Relaxed structures from a DFT study of these cases:
- tetrakis(dimethylamido)hafnium adsorbed on a full inhibitor layer of butanoic acid (bound by nPrCOOH + OH* → C4H7O2* + H2O; 3.4 per nm²) on amorphous SiO2 with 4.1 OH per nm²
- the reaction O-H* + Hf(NMe2)4 → O-Hf(NMe2)3* + HNMe2 (Hf(NMe2)4 = tetrakis(dimethylamido)hafnium) at a full inhibitor layer of butanoic acid (bound by nPrCOOH + OH* → C4H7O2* + H2O; 3.4 per nm²) on amorphous SiO2 with 4.1 OH per nm²
- the reaction [C4H7O2]* + Hf(NMe2)4 → NMe2* + [C4H7O2]Hf(NMe2)3 (Hf(NMe2)4 = tetrakis(dimethylamido)hafnium) at a full inhibitor layer of butanoic acid (bound by nPrCOOH + OH* → C4H7O2* + H2O; 3.4 per nm²) on amorphous SiO2 with 4.1 OH per nm²
- tetrakis(dimethylamido)hafnium adsorbed on a full inhibitor layer of butanoic acid (bound by nPrCOOH + OH* → C4H7O2* + H2O; 3.4 per nm²), less one molecule per cell, on amorphous SiO2 with 4.1 OH per nm²
- the reaction O-H* + Hf(NMe2)4 → O-Hf(NMe2)3* + HNMe2 (Hf(NMe2)4 = tetrakis(dimethylamido)hafnium) at a full inhibitor layer of butanoic acid (bound by nPrCOOH + OH* → C4H7O2* + H2O; 3.4 per nm²), less one molecule per cell, on amorphous SiO2 with 4.1 OH per nm²
- the reaction [C4H7O2]* + Hf(NMe2)4 → NMe2* + [C4H7O2]Hf(NMe2)3 (Hf(NMe2)4 = tetrakis(dimethylamido)hafnium) at a full inhibitor layer of butanoic acid (bound by nPrCOOH + OH* → C4H7O2* + H2O; 3.4 per nm²), less one molecule per cell, on amorphous SiO2 with 4.1 OH per nm²

They can include metastable forms and reference structures, such as a clean host or a free molecule. Learned potentials proposed many of the starting structures, and made any amorphous part.

A slab (C24H60HfN4O64Si29), relaxed in r2SCAN+rVV10 with the first 34 atoms held:
182
Lattice="12.0481 0 0 -0.1842 12.0409 0 0 0 30" pbc="T T F"
H 6.495 8.504 6
H 1.397 2.37 6.221
H 5.891 4.253 6.189
H 11.44 11.547 6.236
O 0.269 11.591 6.618
O 0.771 2.226 6.933
O 8.161 3.645 7.092
H 10.633 4.226 7.212
Si 6.606 3.958 7.436
Si 6.571 8.685 7.449
Si 0.771 0.764 7.654
O 7.192 10.182 7.744
H 2.94 4.14 7.884
Si 9.444 3.98 8.027
O 5.941 2.668 8.148
O 7.549 7.546 8.092
O 5.076 8.57 8.086
O 2.237 0.405 8.21
O 6.488 5.182 8.481
O 9.145 0.083 8.704
O 11.695 0.874 8.784
O 9.067 5.368 8.81
O 3.884 10.753 8.875
O 9.703 2.679 8.951
Si 7.654 6.183 8.968
Si 7.948 10.878 9.001
Si 3.326 0.06 9.346
Si 10.2 1.178 9.301
Si 4.285 9.267 9.312
O 8.806 9.659 9.647
O 2.968 8.441 9.835
O 6.863 11.426 10.101
O 5.329 9.28 10.562
O 2.308 11.819 10.685
Si 3.01 4.298 9.33
O 3.018 5.894 9.461
O 4.47 1.163 9.659
Si 5.359 2.516 9.662
O 4.375 3.744 9.988
O 1.797 3.609 10.16
O 7.304 6.467 10.511
Si 2.862 7.022 10.573
O 6.53 2.631 10.783
O 10.335 1.104 10.902
Si 9.187 9.483 11.221
O 1.419 6.791 11.284
O 10.665 10.022 11.507
O 11.727 3.282 11.559
O 4.139 7.032 11.584
Si 1.296 3.314 11.674
O 9.015 7.967 11.738
Si 7.105 11.501 11.712
O 9.029 3.188 11.754
Si 10.438 2.378 11.909
Si 4.993 8.389 11.922
Si 7.589 2.463 11.998
Si 7.688 7.06 11.953
Si 1.983 0.288 12.127
O 7.931 0.884 12.06
O 8.153 10.356 12.097
O 1.961 1.925 12.218
O 0.285 11.848 12.318
O 6.423 7.923 12.529
O 1.695 4.573 12.657
Si 1.175 6.119 12.74
O 5.865 11.324 12.75
Si 11.403 10.64 12.807
O 4.025 9.242 12.894
O 8.057 5.871 12.97
O 2.728 11.582 13.225
O 11.695 6.135 13.314
O 0.26 9.398 13.324
O 10.707 1.828 13.395
O 7.051 2.854 13.472
O 1.907 7.177 13.747
Si 3.348 10.271 13.949
O 10.301 11.259 13.855
Si 1.131 8.5 14.346
Si 10.182 0.718 14.43
Si 5.857 11.448 14.383
Si 8.551 5.631 14.482
O 9.206 4.172 14.63
O 8.656 1.054 14.795
Si 11.266 6.535 14.837
O 6.096 0.911 14.879
Si 7.308 2.006 14.86
O 9.675 6.753 14.896
O 2.304 9.455 14.894
O 7.107 10.52 14.946
O 4.511 10.777 14.939
H 2.713 1.485 14.994
H 3.246 3.158 15.117
H 4.731 5.697 15.384
O 7.188 5.923 15.363
O 0.018 7.861 15.356
H 9.123 9.202 15.394
O 0.666 11.86 15.369
H 9.596 3.928 15.494
C 2.881 2.304 15.693
O 11.013 0.955 15.838
H 0.901 3.153 15.76
O 11.714 5.297 15.807
C 0.266 0.638 16.04
O 7.202 2.893 16.174
H 7.819 8.387 16.184
C 7.633 10.444 16.172
C 8.503 9.237 16.295
H 3.677 1.994 16.372
C 1.606 2.668 16.441
H 2.456 5.495 16.368
C 4.624 5.496 16.452
H 4.726 4.415 16.578
C 7.133 5.905 16.711
H 11.12 9.954 16.655
H 3.156 7.053 16.805
C 3.26 5.972 16.932
C 11.223 4.886 17.007
H 4.609 9.314 17.032
O 7.391 11.262 17.044
H 3.336 11.537 16.957
C 0.893 1.471 17.11
H 7.08 2.359 17.069
O 10.568 3.877 17.062
H 5.625 7.28 17.089
H 1.828 3.397 17.226
C 5.751 6.197 17.208
O 8.118 5.749 17.395
H 9.682 8.088 17.624
C 9.334 9.123 17.558
C 10.515 10.084 17.555
H 10.171 11.12 17.583
H 1.612 0.863 17.657
H 0.117 1.833 17.785
H 11.432 6.788 17.878
H 3.115 5.747 17.993
C 3.563 11.592 18.028
C 4.784 9.521 18.099
C 11.604 5.744 18.168
H 3.795 0.609 18.31
H 9.061 1.163 18.302
H 8.899 2.908 18.304
H 0.645 5.669 18.278
H 5.721 5.989 18.279
H 5.743 9.069 18.376
H 8.699 9.306 18.43
H 11.163 9.928 18.419
N 4.799 10.934 18.37
N 7.076 1.851 18.563
H 6.741 3.931 18.645
H 2.706 11.151 18.567
H 3.998 8.992 18.665
C 8.524 1.995 18.773
H 5.304 2.924 18.928
C 6.377 3.011 19.116
Hf 6.392 11.908 19.166
H 9.801 5.391 19.254
C 10.874 5.399 19.456
H 8.802 2.036 19.839
H 11.141 4.384 19.762
H 9.62 11.729 19.941
N 7.777 10.739 20.131
H 6.523 3.113 20.198
H 10.91 7.408 20.268
H 9.75 10.03 20.405
C 9.146 10.943 20.531
C 11.201 6.395 20.56
H 3.495 11.617 20.627
H 7.622 8.694 20.682
H 6.095 9.593 20.691
H 0.222 6.409 20.783
N 5.58 0.416 20.867
C 7.167 9.674 20.904
C 4.264 0.116 21.371
H 7.404 1.243 21.535
H 10.67 6.151 21.481
H 3.708 1.027 21.648
H 9.224 11.226 21.595
C 6.39 1.036 21.896
H 7.265 9.845 21.988
H 5.967 1.992 22.241
H 4.127 11.531 22.278
H 6.489 0.388 22.781

A slab (C24H60HfN4O64Si29), relaxed in r2SCAN+rVV10 with the first 34 atoms held:
182
Lattice="12.0481 0 0 -0.1842 12.0409 0 0 0 30" pbc="T T F"
H 6.495 8.504 6
H 1.397 2.37 6.221
H 5.891 4.253 6.189
H 11.44 11.547 6.236
O 0.269 11.591 6.618
O 0.771 2.226 6.933
O 8.161 3.645 7.092
H 10.633 4.226 7.212
Si 6.606 3.958 7.436
Si 6.571 8.685 7.449
Si 0.771 0.764 7.654
O 7.192 10.182 7.744
H 2.94 4.14 7.884
Si 9.444 3.98 8.027
O 5.941 2.668 8.148
O 7.549 7.546 8.092
O 5.076 8.57 8.086
O 2.237 0.405 8.21
O 6.488 5.182 8.481
O 9.145 0.083 8.704
O 11.695 0.874 8.784
O 9.067 5.368 8.81
O 3.884 10.753 8.875
O 9.703 2.679 8.951
Si 7.654 6.183 8.968
Si 7.948 10.878 9.001
Si 3.326 0.06 9.346
Si 10.2 1.178 9.301
Si 4.285 9.267 9.312
O 8.806 9.659 9.647
O 2.968 8.441 9.835
O 6.863 11.426 10.101
O 5.329 9.28 10.562
O 2.308 11.819 10.685
Si 3.007 4.295 9.327
O 3.024 5.893 9.437
O 4.47 1.161 9.657
Si 5.356 2.514 9.66
O 4.37 3.739 9.989
O 1.788 3.611 10.15
O 7.325 6.452 10.527
Si 2.864 7.014 10.555
O 6.531 2.619 10.777
O 10.338 1.114 10.908
O 1.415 6.782 11.249
Si 9.209 9.485 11.211
O 10.686 10.041 11.482
O 11.723 3.286 11.568
O 4.148 7.013 11.559
Si 1.296 3.322 11.671
O 9.027 7.972 11.725
Si 7.111 11.476 11.713
O 9.009 3.186 11.792
Si 10.431 2.387 11.92
Si 4.975 8.382 11.907
Si 7.573 2.438 12.001
Si 7.686 7.087 11.96
Si 2.014 0.298 12.137
O 7.932 0.863 12.062
O 8.189 10.359 12.09
O 1.962 1.93 12.204
O 0.33 11.828 12.382
O 6.413 7.952 12.52
O 1.704 4.584 12.636
Si 1.184 6.127 12.715
O 3.961 9.228 12.838
Si 11.392 10.64 12.806
O 5.888 11.251 12.753
O 8.048 5.976 13.066
O 2.774 11.62 13.247
O 11.708 6.15 13.298
O 10.679 1.873 13.426
O 0.166 9.373 13.386
O 6.997 2.773 13.474
O 1.926 7.212 13.686
O 10.315 11.305 13.843
Si 3.359 10.265 13.929
Si 1.131 8.491 14.342
Si 10.168 0.743 14.448
Si 5.923 11.27 14.399
Si 8.435 5.952 14.63
H 3.724 2.173 14.705
O 8.649 1.1 14.844
Si 7.222 1.899 14.834
O 6.121 0.736 14.923
O 5.779 5.305 14.873
Si 11.338 6.492 14.853
O 9.771 6.82 14.931
O 2.257 9.513 14.859
O 7.249 10.436 14.889
O 4.556 10.626 14.928
O 8.702 4.423 15.091
H 4.267 3.774 15.232
O 0.12 7.787 15.405
C 3.628 2.935 15.499
H 2.583 3.281 15.489
C 6.035 6.293 15.519
O 7.316 6.767 15.54
H 9.287 9.156 15.536
H 9.494 4.113 15.563
O 11.758 5.173 15.715
H 3.23 6.173 15.767
H 4.891 8.035 15.751
O 11.036 0.761 15.852
H 7.355 3.678 16.073
O 6.958 2.794 16.17
C 7.447 9.961 16.164
H 3.223 0.461 16.339
C 5.087 7.115 16.319
C 8.888 9.652 16.423
H 9.413 10.615 16.477
O 10.362 2.746 16.665
C 3.795 6.397 16.675
N 3.991 2.385 16.786
C 10.862 1.659 16.851
O 6.542 9.834 16.941
C 0.092 5.017 17.035
C 3.137 1.256 17.096
H 2.079 1.566 17.131
H 4.034 5.429 17.125
H 5.612 7.467 17.209
H 2.656 8.177 17.198
O 0.888 4.172 17.312
C 2.966 7.228 17.644
H 8.494 7.944 17.646
H 10.165 8.479 17.644
H 11.788 6.97 17.7
C 9.132 8.832 17.684
H 8.511 3.939 17.794
H 8.268 5.697 17.842
H 10.389 5.929 17.789
H 8.129 0.069 17.86
H 0.237 0.633 18.014
C 11.468 5.96 17.985
H 2.076 6.684 17.957
H 3.386 0.82 18.068
H 8.353 1.803 18.131
Hf 5.496 2.752 18.135
C 11.302 1.092 18.161
H 10.619 0.251 18.347
C 8.007 4.742 18.335
N 6.577 4.552 18.409
C 7.903 0.901 18.55
H 3.541 7.463 18.544
N 6.488 1.075 18.762
H 2.482 3.363 18.848
H 5.72 11.076 18.877
H 6.286 6.58 18.967
C 8.902 9.58 18.99
H 7.88 9.948 19.063
H 9.577 10.436 19.077
H 0.046 2.786 19.182
C 11.298 2.055 19.331
H 10.354 2.607 19.34
H 8.47 4.781 19.338
C 6.032 5.561 19.303
H 4.946 5.488 19.37
H 8.428 0.676 19.494
C 11.763 5.711 19.454
C 5.724 11.995 19.476
H 0.797 5.665 19.603
H 11.371 4.734 19.737
H 4.88 0.182 19.763
N 4.302 2.926 19.786
C 2.913 3.311 19.846
H 9.091 8.93 19.845
H 11.527 7.78 20.076
H 10.057 6.811 20.209
H 2.786 4.302 20.32
H 6.435 5.464 20.325
C 11.143 6.788 20.331
H 6.288 11.787 20.4
H 2.32 2.604 20.451
H 0.375 0.754 20.656
C 11.491 1.325 20.653
H 10.67 0.626 20.84
H 5.929 2.574 21.071
C 4.873 2.853 21.115
H 11.356 6.608 21.385
H 11.53 2.026 21.487
H 4.8 3.817 21.645
H 4.355 2.106 21.738

A slab (C24H60HfN4O64Si29), relaxed in r2SCAN+rVV10 with the first 34 atoms held:
182
Lattice="12.0481 0 0 -0.1842 12.0409 0 0 0 30" pbc="T T F"
H 6.495 8.504 6
H 1.397 2.37 6.221
H 5.891 4.253 6.189
H 11.44 11.547 6.236
O 0.269 11.591 6.618
O 0.771 2.226 6.933
O 8.161 3.645 7.092
H 10.633 4.226 7.212
Si 6.606 3.958 7.436
Si 6.571 8.685 7.449
Si 0.771 0.764 7.654
O 7.192 10.182 7.744
H 2.94 4.14 7.884
Si 9.444 3.98 8.027
O 5.941 2.668 8.148
O 7.549 7.546 8.092
O 5.076 8.57 8.086
O 2.237 0.405 8.21
O 6.488 5.182 8.481
O 9.145 0.083 8.704
O 11.695 0.874 8.784
O 9.067 5.368 8.81
O 3.884 10.753 8.875
O 9.703 2.679 8.951
Si 7.654 6.183 8.968
Si 7.948 10.878 9.001
Si 3.326 0.06 9.346
Si 10.2 1.178 9.301
Si 4.285 9.267 9.312
O 8.806 9.659 9.647
O 2.968 8.441 9.835
O 6.863 11.426 10.101
O 5.329 9.28 10.562
O 2.308 11.819 10.685
Si 3.012 4.297 9.331
O 3.015 5.893 9.474
O 4.469 1.163 9.661
Si 5.362 2.515 9.661
O 4.378 3.744 9.988
O 1.802 3.599 10.158
O 7.303 6.464 10.513
Si 2.854 7.025 10.581
O 6.54 2.631 10.77
O 10.351 1.108 10.902
Si 9.192 9.486 11.221
O 1.412 6.785 11.296
O 10.673 10.012 11.518
O 11.734 3.292 11.566
O 4.129 7.045 11.597
O 9.04 3.196 11.742
Si 1.301 3.311 11.673
O 9.018 7.969 11.727
Si 7.119 11.513 11.709
Si 10.444 2.384 11.909
Si 7.691 7.068 11.95
Si 4.996 8.395 11.926
O 7.95 0.893 12.04
Si 7.598 2.473 11.991
Si 1.978 0.278 12.125
O 8.156 10.359 12.098
O 1.952 1.914 12.218
O 0.29 11.822 12.336
O 6.426 7.93 12.526
O 1.72 4.566 12.656
Si 1.19 6.107 12.756
Si 11.395 10.625 12.831
O 5.883 11.343 12.757
O 4.053 9.257 12.916
O 8.068 5.902 12.984
O 2.725 11.578 13.226
O 10.715 1.829 13.395
O 7.055 2.871 13.449
O 11.729 6.089 13.38
O 0.227 9.375 13.379
O 1.932 7.181 13.74
O 10.284 11.262 13.853
Si 3.354 10.28 13.961
Si 10.159 0.724 14.42
Si 1.144 8.483 14.368
Si 5.839 11.521 14.376
Si 8.576 5.666 14.489
O 9.258 4.222 14.603
H 2.413 1.691 14.726
O 8.635 1.053 14.768
O 6.079 0.978 14.867
Si 7.315 2.082 14.889
Si 11.286 6.498 14.897
O 9.701 6.79 14.918
O 2.318 9.45 14.901
O 4.501 10.833 14.95
O 7.054 10.548 15.027
H 4.712 6.21 15.306
O 7.223 5.956 15.389
O 0.083 7.802 15.409
O 0.596 11.749 15.401
H 3.569 2.767 15.495
H 9.49 3.903 15.499
C 2.849 1.97 15.683
O 11.001 0.948 15.839
H 4.834 4.579 15.922
O 11.686 5.261 15.896
H 3.398 1.1 16.048
H 10.115 9.587 16.009
C 0.22 0.549 16.067
H 2.478 5.391 16.129
H 7.958 8.513 16.078
O 7.283 2.952 16.176
H 1.151 3.182 16.198
C 4.637 5.613 16.218
C 7.411 10.554 16.29
C 1.779 2.419 16.666
C 7.132 5.908 16.727
C 3.245 5.754 16.815
C 8.113 9.337 16.774
H 3.016 6.8 17.044
C 9.616 9.588 16.981
O 7.18 11.523 17.026
O 10.442 3.816 17.057
C 11.22 4.736 17.058
C 0.883 1.283 17.196
C 5.713 6.047 17.204
H 9.753 10.577 17.419
H 7.031 2.206 17.456
H 2.244 2.889 17.539
O 8.098 5.84 17.452
H 5.584 7.108 17.458
H 10.022 7.531 17.497
H 4.953 9.268 17.538
H 4.64 10.997 17.534
H 1.504 0.563 17.736
H 4.812 1.368 17.727
H 3.157 5.186 17.747
H 7.66 9.094 17.743
H 0.129 1.698 17.865
C 10.214 8.529 17.892
H 4.99 3.102 17.971
H 11.292 8.67 17.991
H -0.034 6.398 18.103
H 5.636 5.507 18.151
C 4.731 10.129 18.192
H 9.582 1.048 18.271
C 11.816 5.34 18.292
C 5.236 2.122 18.393
H 0.756 4.877 18.417
N 6.697 1.948 18.465
H 3.741 9.945 18.635
H 10.696 11.974 18.675
H 7.239 3.967 18.8
H 9.759 8.575 18.885
C 10.038 0.495 19.103
N 5.737 10.331 19.209
C 7.303 3.001 19.306
H 9.941 5.496 19.307
Hf 6.976 11.949 19.251
H 4.789 2.03 19.387
H 8.365 2.792 19.458
C 10.949 5.136 19.527
H 10.854 4.064 19.723
H 10.463 1.234 19.803
H 5.995 8.299 19.755
N 8.907 11.655 19.755
C 5.736 9.275 20.195
H 6.808 3.043 20.277
H 10.324 10.245 20.431
H 11.579 6.93 20.568
C 11.518 5.852 20.743
H 4.748 9.165 20.669
C 9.515 10.884 20.812
H 0.475 5.498 20.981
H 6.458 9.487 20.987
H 4.409 11.734 20.981
N 6.562 0.399 21.162
H 8.776 10.243 21.296
H 10.892 5.694 21.623
H 9.953 11.535 21.585
C 5.233 0.203 21.703
H 8.401 1.231 21.753
H 4.754 1.159 21.97
C 7.402 1.047 22.15
H 6.985 2.013 22.475
H 5.073 11.639 22.624
H 7.505 0.429 23.056

A slab (C16H36O64Si29), relaxed in r2SCAN+rVV10 with the first 34 atoms held:
145
Lattice="12.0481 0 0 -0.1842 12.0409 0 0 0 30" pbc="T T F"
H 6.495 8.504 6
H 1.397 2.37 6.221
H 5.891 4.253 6.189
H 11.44 11.547 6.236
O 0.269 11.591 6.618
O 0.771 2.226 6.933
O 8.161 3.645 7.092
H 10.633 4.226 7.212
Si 6.606 3.958 7.436
Si 6.571 8.685 7.449
Si 0.771 0.764 7.654
O 7.192 10.182 7.744
H 2.94 4.14 7.884
Si 9.444 3.98 8.027
O 5.941 2.668 8.148
O 7.549 7.546 8.092
O 5.076 8.57 8.086
O 2.237 0.405 8.21
O 6.488 5.182 8.481
O 9.145 0.083 8.704
O 11.695 0.874 8.784
O 9.067 5.368 8.81
O 3.884 10.753 8.875
O 9.703 2.679 8.951
Si 7.654 6.183 8.968
Si 7.948 10.878 9.001
Si 3.326 0.06 9.346
Si 10.2 1.178 9.301
Si 4.285 9.267 9.312
O 8.806 9.659 9.647
O 2.968 8.441 9.835
O 6.863 11.426 10.101
O 5.329 9.28 10.562
O 2.308 11.819 10.685
Si 3.01 4.297 9.331
O 3.006 5.892 9.471
O 4.468 1.165 9.659
Si 5.357 2.516 9.659
O 4.379 3.748 9.987
O 1.804 3.594 10.16
O 7.302 6.465 10.512
Si 2.856 7.025 10.58
O 6.534 2.628 10.775
O 10.337 1.101 10.903
Si 9.189 9.483 11.222
O 1.416 6.793 11.298
O 10.668 10.016 11.515
O 11.734 3.281 11.556
O 4.136 7.037 11.588
O 9.035 3.185 11.747
Si 1.302 3.308 11.675
O 9.014 7.966 11.733
Si 7.1 11.497 11.712
Si 10.446 2.377 11.907
Si 4.99 8.394 11.925
Si 7.596 2.461 11.983
Si 7.683 7.067 11.951
Si 1.988 0.279 12.132
O 7.929 0.881 12.072
O 8.155 10.358 12.093
O 1.959 1.916 12.225
O 0.293 11.83 12.324
O 6.421 7.93 12.526
O 1.706 4.568 12.655
O 5.852 11.323 12.737
Si 1.182 6.112 12.754
Si 11.406 10.628 12.818
O 4.026 9.244 12.903
O 8.047 5.884 12.976
O 2.734 11.578 13.231
O 0.244 9.378 13.349
O 10.715 1.832 13.395
O 11.71 6.108 13.351
O 7.059 2.858 13.46
O 1.916 7.171 13.757
O 10.304 11.264 13.858
Si 3.356 10.272 13.967
Si 10.214 0.722 14.44
Si 1.136 8.49 14.364
Si 5.877 11.415 14.378
Si 8.55 5.659 14.486
O 9.198 4.195 14.616
O 8.696 1.085 14.837
Si 7.328 1.985 14.817
O 6.133 0.892 14.86
Si 11.272 6.52 14.868
O 9.684 6.768 14.902
O 2.308 9.45 14.899
O 7.142 10.485 14.874
H 2.726 1.473 15.001
O 4.519 10.78 14.954
H 3.366 3.081 15.317
H 4.702 5.979 15.394
O 7.195 5.972 15.379
O 0.04 7.837 15.387
O 0.671 11.794 15.351
H 9.601 3.944 15.474
H 9.309 9.388 15.542
O 11.065 0.953 15.838
C 2.936 2.196 15.789
H 0.981 3.101 15.926
O 11.678 5.277 15.856
C 0.297 0.57 16.046
O 7.193 2.957 16.102
H 8.001 8.396 16.08
C 7.583 10.426 16.161
C 8.557 9.304 16.332
H 3.696 1.755 16.439
H 2.459 5.622 16.427
C 4.625 5.691 16.444
H 4.74 4.604 16.477
C 1.678 2.554 16.568
C 7.143 5.992 16.727
H 3.121 7.179 16.926
H 7.35 2.551 16.958
O 10.452 3.845 17.032
C 11.163 4.818 17.027
C 3.264 6.097 16.991
O 7.189 11.177 17.016
C 0.949 1.326 17.16
C 5.769 6.332 17.229
H 5.683 7.426 17.167
H 11.071 10.137 17.185
H 1.929 3.223 17.397
O 8.119 5.803 17.414
H 1.67 0.671 17.651
C 9.186 9.213 17.71
H 9.599 8.208 17.829
H 9.867 11.268 17.825
H 0.187 1.648 17.87
C 10.273 10.259 17.923
H 3.158 5.811 18.042
H 11.384 6.644 18.038
C 11.595 5.584 18.234
H 0.641 5.524 18.281
H 5.732 6.074 18.288
H 8.405 9.323 18.467
H 10.72 10.173 18.916
H 9.858 5.165 19.399
C 10.941 5.117 19.524
H 11.188 4.064 19.69
H 11.113 7.009 20.566
C 11.384 5.96 20.709
H 0.419 5.915 20.85
H 10.916 5.617 21.634

A slab (C24H60HfN4O64Si29), relaxed in r2SCAN+rVV10 with the first 34 atoms held:
182
Lattice="12.0481 0 0 -0.1842 12.0409 0 0 0 30" pbc="T T F"
H 6.495 8.504 6
H 1.397 2.37 6.221
H 5.891 4.253 6.189
H 11.44 11.547 6.235
O 0.269 11.591 6.618
O 0.771 2.226 6.933
O 8.161 3.645 7.092
H 10.633 4.226 7.212
Si 6.606 3.958 7.436
Si 6.571 8.685 7.449
Si 0.771 0.764 7.654
O 7.192 10.182 7.744
H 2.94 4.14 7.884
Si 9.444 3.98 8.027
O 5.941 2.668 8.148
O 7.549 7.546 8.092
O 5.076 8.57 8.086
O 2.237 0.405 8.21
O 6.488 5.182 8.481
O 9.145 0.083 8.704
O 11.695 0.874 8.784
O 9.067 5.368 8.81
O 3.884 10.753 8.875
O 9.703 2.679 8.951
Si 7.654 6.183 8.968
Si 7.948 10.878 9.001
Si 3.326 0.06 9.346
Si 10.2 1.178 9.301
Si 4.285 9.267 9.312
O 8.806 9.659 9.647
O 2.968 8.441 9.835
O 6.863 11.426 10.101
O 5.329 9.28 10.562
O 2.308 11.819 10.685
Si 3.006 4.295 9.331
O 3.002 5.892 9.463
O 4.469 1.164 9.656
Si 5.355 2.516 9.657
O 4.374 3.745 9.989
O 1.794 3.604 10.159
O 7.316 6.442 10.525
Si 2.851 7.023 10.573
O 6.537 2.623 10.764
O 10.342 1.103 10.907
Si 9.2 9.483 11.217
O 1.408 6.805 11.288
O 10.675 10.025 11.513
O 11.736 3.272 11.575
O 4.136 7.024 11.577
O 9.034 3.19 11.739
Si 1.305 3.313 11.68
O 9.019 7.966 11.721
Si 7.108 11.483 11.711
Si 10.441 2.377 11.916
Si 4.976 8.391 11.913
Si 7.601 2.448 11.969
Si 7.68 7.081 11.954
Si 2.003 0.295 12.139
O 7.933 0.869 12.056
O 8.175 10.357 12.095
O 1.982 1.93 12.216
O 0.309 11.836 12.314
O 6.413 7.951 12.51
O 1.696 4.587 12.646
Si 1.172 6.128 12.746
O 5.873 11.269 12.74
Si 11.4 10.658 12.812
O 3.984 9.226 12.875
O 8.027 5.964 13.064
O 2.762 11.594 13.232
O 11.702 6.141 13.346
O 10.652 1.878 13.429
O 7.072 2.833 13.442
O 0.216 9.407 13.385
O 1.921 7.196 13.736
Si 3.359 10.272 13.947
O 10.332 11.308 13.871
Si 1.138 8.505 14.357
Si 5.895 11.355 14.381
Si 10.164 0.753 14.466
H 3.799 2.888 14.531
H 5.198 3.975 14.584
Si 8.408 6.028 14.635
H 3.552 4.625 14.665
O 6.078 0.838 14.842
O 8.629 1.073 14.842
Si 7.241 1.96 14.828
Si 11.268 6.557 14.865
O 9.714 6.972 14.86
O 2.288 9.492 14.897
O 7.206 10.478 14.889
O 4.552 10.681 14.943
C 4.204 3.801 14.999
O 0.955 0.633 15.158
O 8.741 4.643 15.318
O 7.121 6.857 15.304
H 4.366 6.435 15.365
O 0.091 7.83 15.409
H 5.047 8.044 15.507
H 9.221 9.31 15.517
H 8.013 4.009 15.636
O 11.561 5.256 15.803
O 10.915 0.889 15.936
O 7.07 2.955 16.048
C 4.903 7.106 16.049
C 0.209 0.791 16.095
C 6.241 6.457 16.215
C 7.576 10.47 16.198
N 4.235 3.706 16.442
C 8.891 9.791 16.436
H 2.252 2.973 16.48
H 2.4 4.716 16.749
H 9.605 10.594 16.657
H 3.996 1.079 16.842
H -0.099 10.223 16.791
C 2.882 3.742 16.954
C 11.641 5.003 17.137
O 6.534 5.619 17.058
H 3.073 7.517 17.051
O 6.895 10.985 17.051
C 4.112 7.316 17.332
H 8.118 8.037 17.427
C 0.613 0.867 17.533
H 1.002 6.555 17.453
H 4.604 9.414 17.55
H 4.71 11.765 17.536
H 1.701 0.86 17.567
H 8.617 3.858 17.628
O 11.298 3.932 17.559
H 9.844 8.267 17.553
C 8.887 8.795 17.601
H 8.348 1.454 17.731
Hf 5.815 3.46 17.743
C 4.393 0.669 17.771
H 1.372 10.305 17.756
C 0.283 10.386 17.804
H 0.251 1.819 17.93
H 4.115 6.39 17.914
H 2.859 3.578 18.034
C 0.151 6.115 17.98
H 11.447 6.916 18.012
C 4.654 8.492 18.133
C -0.145 11.743 18.347
H 3.55 0.433 18.445
N 5.295 1.608 18.407
N 8.176 3.44 18.445
H 5.7 8.336 18.41
H -0.092 9.571 18.427
H 10.812 11.822 18.359
C 8.733 2.072 18.541
H 9.824 2.101 18.489
C 8.709 9.405 18.985
H 4.093 8.643 19.057
H 7.745 9.902 19.079
H 9.486 10.145 19.189
H 1.233 4.84 19.313
H 8.354 5.285 19.437
C 0.542 5.684 19.384
H 6.323 6.218 19.36
H 0.189 11.856 19.381
H 6.397 0.182 19.521
H 8.43 1.631 19.489
N 5.212 4.431 19.498
C 8.594 4.236 19.608
H 2.083 7.184 19.642
C 5.765 1.07 19.667
H 9.671 4.138 19.783
H 8.774 8.631 19.755
H 11.709 5.313 19.912
H 3.866 2.906 20.048
C 5.641 5.704 20.036
H 6.339 1.818 20.222
H 4.785 6.377 20.211
C 1.187 6.826 20.154
H 4.921 0.769 20.309
H 0.503 7.673 20.255
C 4.233 3.866 20.409
H 8.052 3.899 20.492
H 3.367 4.54 20.53
H 6.147 5.59 21.01
H 1.481 6.513 21.157
H 4.65 3.714 21.419
